Relaxed structures: P-3m1 MgCl2(0001) on P-43m Cu3TaS4(110)

11 cells of MgCl2(0001) on 3 of Cu3TaS4(110), with [5-4-10] along [1-11]; the film is strained by +3.9% and −2.6% in the plane and −0.2% along its normal. The learned potential PET-MAD placed the film on the substrate, for up to three pairs of terminations. DFT then relaxed up to 6 Å on each side of the interface, with the rest of the substrate held and the rest of the film rigid, and the same atoms of each slab alone.

The interface (88 Cl, 45 Cu, 44 Mg, 60 S and 15 Ta atoms), relaxed in r2SCAN+rVV10:
252
Lattice="5.4481 7.7047 0 -10.8961 7.7047 0 0 0 56" pbc="T T F"
S -1.277 4.212 7.067
S -6.725 11.917 7.067
S -1.277 11.917 7.067
Cu -7.926 6 7.517
Cu -2.478 6 7.517
Cu 2.97 6 7.517
S 1.366 2.035 8.926
Ta -2.707 3.852 8.882
S -4.082 9.74 8.926
S 1.366 9.74 8.926
Ta -8.155 11.557 8.882
Ta -2.707 11.557 8.882
Cu -5.432 3.923 8.98
Cu 0.016 3.923 8.98
Cu -5.432 11.628 8.98
S -4.046 5.798 9.067
S 1.402 5.798 9.067
S -4.046 13.502 9.067
S -1.412 3.804 10.798
Cu -8.243 9.622 10.842
Cu -2.795 9.622 10.842
Cu 2.653 9.622 10.842
S -6.86 11.508 10.798
S -1.412 11.508 10.798
Cu -2.67 5.724 10.919
Cu 2.778 5.724 10.919
S -6.843 7.703 10.917
S -1.394 7.703 10.917
S 4.054 7.703 10.917
Cu -2.67 13.429 10.919
Cu 0 0 12.797
S -4.057 5.819 12.797
S 1.391 5.819 12.797
Ta -8.172 7.705 12.797
Cu -5.448 7.705 12.797
Ta -2.724 7.705 12.797
Cu 0 7.705 12.797
Ta 2.724 7.705 12.797
S -9.505 9.59 12.797
S -4.057 9.59 12.797
S 1.391 9.59 12.797
S -4.057 13.524 12.797
Cu -2.724 1.926 14.723
Cu -8.172 5.778 14.723
Cu -2.724 5.779 14.723
Cu 2.724 5.779 14.723
S -6.839 7.705 14.682
S -1.391 7.705 14.682
S 4.057 7.705 14.682
Cu -8.172 9.631 14.723
Cu -2.724 9.631 14.723
S -1.391 3.852 14.764
S -6.839 11.557 14.764
S -1.391 11.557 14.764
S 1.391 1.967 16.649
Cu -5.448 3.852 16.649
Ta -2.724 3.852 16.649
Cu 0 3.852 16.649
Ta 2.724 3.852 16.649
S -4.057 5.738 16.649
S 1.391 5.738 16.649
S -4.057 9.672 16.649
S 1.391 9.672 16.649
Cu -5.448 11.557 16.649
Ta -2.724 11.557 16.649
S -4.057 13.443 16.649
S -1.391 3.852 18.535
S -6.839 11.557 18.535
S -1.391 11.557 18.535
Cu -2.724 1.926 18.575
Cu -8.172 5.778 18.575
Cu -2.724 5.779 18.575
Cu 2.724 5.779 18.575
S -6.839 7.705 18.616
S -1.391 7.705 18.616
S 4.057 7.705 18.616
Cu -8.172 9.631 18.575
Cu -2.724 9.631 18.575
Cu 0 0 20.501
S -4.057 5.819 20.501
S 1.391 5.819 20.501
Ta -8.172 7.705 20.501
Cu -5.448 7.705 20.501
Ta -2.724 7.705 20.501
Cu 0 7.705 20.501
Ta 2.724 7.705 20.501
S -9.505 9.59 20.501
S -4.057 9.59 20.501
S 1.391 9.59 20.501
S -4.057 13.524 20.501
Cu -2.739 1.953 22.411
Cu -8.102 5.784 22.445
Cu 2.727 5.799 22.438
S -6.832 7.729 22.381
S -1.389 7.711 22.385
S 4.064 7.725 22.381
Cu -8.204 9.654 22.417
Cu -2.696 9.659 22.358
S -6.885 11.584 22.389
S -1.404 3.885 22.465
Cu -2.736 5.792 22.488
S -1.334 11.57 22.45
Cu -5.394 11.633 24.132
S -4.113 9.701 24.175
S 1.42 2.029 24.339
Cu 0.064 3.914 24.272
S 1.419 9.675 24.332
Ta -2.702 11.48 24.314
Cu -5.408 3.835 24.352
Ta -2.67 3.8 24.402
S 1.464 5.811 24.4
Ta -8.113 11.562 24.355
S -3.969 13.456 24.408
S -4.004 5.728 24.514
Cu 2.946 5.803 26.091
S -6.614 11.746 26.097
S -1.223 3.866 26.188
S -1.4 11.395 26.192
Cu -2.728 5.521 26.376
Cu -2.99 12.989 26.413
Cl -2.698 5.962 28.733
Cl 3.701 6.616 28.706
Cl -3.627 12.973 28.719
Cl 0.849 4.524 28.813
Cl -6.132 7.322 28.846
Cl 0.309 8.039 28.783
Cl -9.579 8.739 28.785
Cl -3.164 9.452 28.819
Cl -2.214 2.411 28.897
Cl -6.617 10.758 28.988
Cl -0.077 11.551 28.977
Mg -0.031 2.638 30.134
Mg -0.474 6.157 30.126
Mg -5 14.591 30.089
Mg 2.937 4.723 30.195
Mg -6.889 5.461 30.236
Mg -4.005 7.595 30.181
Mg 2.417 8.25 30.189
Mg -1.009 9.646 30.174
Mg -4.48 11.028 30.203
Mg -3.469 4.024 30.294
Mg -7.471 8.923 30.269
Cl -0.856 0.744 31.506
Cl -1.324 4.311 31.525
Cl 1.637 6.367 31.543
Cl -8.316 7.033 31.542
Cl -1.834 7.751 31.503
Cl -2.36 11.294 31.539
Cl -5.78 12.736 31.494
Cl -4.754 5.721 31.604
Cl -5.287 9.161 31.619
Cl 1.11 9.831 31.622
Cl -8.831 10.563 31.583
Cl -2.236 2.333 34.641
Cl 0.736 4.434 34.641
Cl -2.731 5.835 34.641
Cl 3.707 6.535 34.641
Cl -6.198 7.236 34.641
Cl 0.24 7.936 34.641
Cl -9.665 8.636 34.641
Cl -3.227 9.337 34.641
Cl -6.693 10.738 34.641
Cl -0.255 11.438 34.641
Cl -3.722 12.839 34.641
Mg -0.093 2.557 36.003
Mg -3.56 3.957 36.003
Mg 2.878 4.658 36.003
Mg -7.027 5.358 36.003
Mg -0.589 6.059 36.003
Mg -4.056 7.46 36.003
Mg 2.383 8.16 36.003
Mg -7.522 8.86 36.003
Mg -1.084 9.561 36.003
Mg -4.551 10.962 36.003
Mg -5.046 14.464 36.003
Cl -0.923 0.679 37.362
Cl -1.418 4.181 37.362
Cl -4.885 5.582 37.362
Cl 1.554 6.283 37.362
Cl -8.352 6.983 37.362
Cl -1.913 7.684 37.362
Cl -5.38 9.085 37.362
Cl 1.059 9.785 37.362
Cl -8.847 10.485 37.362
Cl -2.408 11.186 37.362
Cl -5.875 12.587 37.362
Cl -2.236 2.333 40.473
Cl 0.736 4.434 40.473
Cl -2.731 5.835 40.473
Cl 3.707 6.535 40.473
Cl -6.198 7.236 40.473
Cl 0.24 7.936 40.473
Cl -9.665 8.636 40.473
Cl -3.227 9.337 40.473
Cl -6.693 10.738 40.473
Cl -0.255 11.438 40.473
Cl -3.722 12.839 40.473
Mg -0.093 2.557 41.835
Mg -3.56 3.957 41.835
Mg 2.878 4.658 41.835
Mg -7.027 5.358 41.835
Mg -0.589 6.059 41.835
Mg -4.056 7.46 41.835
Mg 2.383 8.16 41.835
Mg -7.522 8.86 41.835
Mg -1.084 9.561 41.835
Mg -4.551 10.962 41.835
Mg -5.046 14.464 41.835
Cl -0.923 0.679 43.194
Cl -1.418 4.181 43.194
Cl -4.885 5.582 43.194
Cl 1.554 6.283 43.194
Cl -8.352 6.983 43.194
Cl -1.913 7.684 43.194
Cl -5.38 9.085 43.194
Cl 1.059 9.785 43.194
Cl -8.847 10.485 43.194
Cl -2.408 11.186 43.194
Cl -5.875 12.587 43.194
Cl -2.311 2.265 46.263
Cl 0.66 4.366 46.263
Cl -2.807 5.767 46.263
Cl 3.632 6.467 46.263
Cl -6.274 7.168 46.263
Cl 0.165 7.868 46.263
Cl -9.741 8.569 46.263
Cl -3.302 9.269 46.263
Cl -6.769 10.67 46.263
Cl -0.33 11.37 46.263
Cl -3.797 12.771 46.263
Mg -0.173 2.49 47.621
Mg -3.64 3.891 47.621
Mg 2.799 4.591 47.621
Mg -7.107 5.292 47.621
Mg -0.668 5.992 47.621
Mg -4.135 7.393 47.621
Mg 2.303 8.093 47.621
Mg -7.602 8.794 47.621
Mg -1.164 9.494 47.621
Mg -4.63 10.895 47.621
Mg -5.126 14.397 47.621
Cl -1.495 4.114 48.986
Cl -4.962 5.514 48.986
Cl 1.476 6.215 48.986
Cl -8.429 6.915 48.986
Cl -1.991 7.616 48.986
Cl 4.448 8.316 48.986
Cl -5.458 9.017 48.986
Cl 0.981 9.717 48.986
Cl -8.925 10.418 48.986
Cl -2.486 11.118 48.986
Cl -5.953 12.519 48.986

The strained slab of P-3m1 MgCl2(0001) alone (88 Cl and 44 Mg atoms), relaxed in r2SCAN+rVV10:
132
Lattice="5.4481 7.7047 0 -10.8961 7.7047 0 0 0 33.6" pbc="T T F"
Cl -2.153 2.41 6.724
Cl 0.818 4.512 6.725
Cl -2.649 5.914 6.723
Cl 3.789 6.614 6.724
Cl -6.117 7.314 6.725
Cl 0.323 8.016 6.725
Cl -9.581 8.716 6.724
Cl -3.143 9.415 6.724
Cl -6.611 10.818 6.723
Cl -0.172 11.516 6.724
Cl -3.638 12.919 6.723
Mg -0.012 2.638 8.095
Mg -3.478 4.04 8.095
Mg 2.96 4.74 8.095
Mg -6.946 5.439 8.095
Mg -0.508 6.141 8.095
Mg -3.975 7.541 8.093
Mg 2.464 8.241 8.094
Mg -7.44 8.944 8.095
Mg -1.003 9.643 8.095
Mg -4.469 11.044 8.095
Mg -4.965 14.546 8.093
Cl -0.844 0.759 9.451
Cl -1.338 4.261 9.453
Cl -4.806 5.662 9.452
Cl 1.632 6.363 9.452
Cl -8.271 7.064 9.451
Cl -1.835 7.764 9.451
Cl -5.301 9.164 9.452
Cl 1.137 9.865 9.45
Cl -8.767 10.566 9.452
Cl -2.329 11.265 9.454
Cl -5.796 12.668 9.452
Cl -2.231 2.323 12.532
Cl 0.74 4.425 12.532
Cl -2.727 5.825 12.532
Cl 3.712 6.526 12.532
Cl -6.193 7.226 12.532
Cl 0.245 7.927 12.532
Cl -9.66 8.627 12.532
Cl -3.222 9.328 12.532
Cl -6.689 10.728 12.532
Cl -0.25 11.429 12.532
Cl -3.717 12.83 12.532
Mg -0.088 2.547 13.893
Mg -3.555 3.948 13.893
Mg 2.883 4.649 13.893
Mg -7.022 5.349 13.893
Mg -0.584 6.049 13.893
Mg -4.051 7.45 13.893
Mg 2.388 8.151 13.893
Mg -7.518 8.851 13.893
Mg -1.079 9.552 13.893
Mg -4.546 10.952 13.893
Mg -5.041 14.454 13.893
Cl -0.918 0.67 15.252
Cl -1.413 4.172 15.252
Cl -4.88 5.573 15.252
Cl 1.559 6.274 15.252
Cl -8.347 6.974 15.252
Cl -1.908 7.674 15.252
Cl -5.375 9.075 15.252
Cl 1.063 9.776 15.252
Cl -8.842 10.476 15.252
Cl -2.404 11.177 15.252
Cl -5.87 12.577 15.252
Cl -2.231 2.323 18.364
Cl 0.74 4.425 18.364
Cl -2.727 5.825 18.364
Cl 3.712 6.526 18.364
Cl -6.193 7.226 18.364
Cl 0.245 7.927 18.364
Cl -9.66 8.627 18.364
Cl -3.222 9.328 18.364
Cl -6.689 10.728 18.364
Cl -0.25 11.429 18.364
Cl -3.717 12.83 18.364
Mg -0.088 2.547 19.725
Mg -3.555 3.948 19.725
Mg 2.883 4.649 19.725
Mg -7.022 5.349 19.725
Mg -0.584 6.049 19.725
Mg -4.051 7.45 19.725
Mg 2.388 8.151 19.725
Mg -7.518 8.851 19.725
Mg -1.079 9.552 19.725
Mg -4.546 10.952 19.725
Mg -5.041 14.454 19.725
Cl -0.918 0.67 21.084
Cl -1.413 4.172 21.084
Cl -4.88 5.573 21.084
Cl 1.559 6.274 21.084
Cl -8.347 6.974 21.084
Cl -1.908 7.674 21.084
Cl -5.375 9.075 21.084
Cl 1.063 9.776 21.084
Cl -8.842 10.476 21.084
Cl -2.404 11.177 21.084
Cl -5.87 12.577 21.084
Cl -2.307 2.256 24.154
Cl 0.665 4.357 24.154
Cl -2.802 5.758 24.154
Cl 3.637 6.458 24.154
Cl -6.269 7.159 24.154
Cl 0.17 7.859 24.154
Cl -9.736 8.559 24.154
Cl -3.297 9.26 24.154
Cl -6.764 10.661 24.154
Cl -0.325 11.361 24.154
Cl -3.792 12.762 24.154
Mg -0.168 2.481 25.512
Mg -3.635 3.881 25.512
Mg 2.803 4.582 25.512
Mg -7.102 5.282 25.512
Mg -0.663 5.983 25.512
Mg -4.13 7.384 25.512
Mg 2.308 8.084 25.512
Mg -7.597 8.784 25.512
Mg -1.159 9.485 25.512
Mg -4.626 10.886 25.512
Mg -5.121 14.388 25.512
Cl -1.491 4.104 26.877
Cl -4.957 5.505 26.877
Cl 1.481 6.206 26.877
Cl -8.425 6.906 26.877
Cl -1.986 7.606 26.877
Cl 4.453 8.307 26.877
Cl -5.453 9.007 26.877
Cl 0.986 9.708 26.877
Cl -8.92 10.408 26.877
Cl -2.481 11.109 26.877
Cl -5.948 12.509 26.877
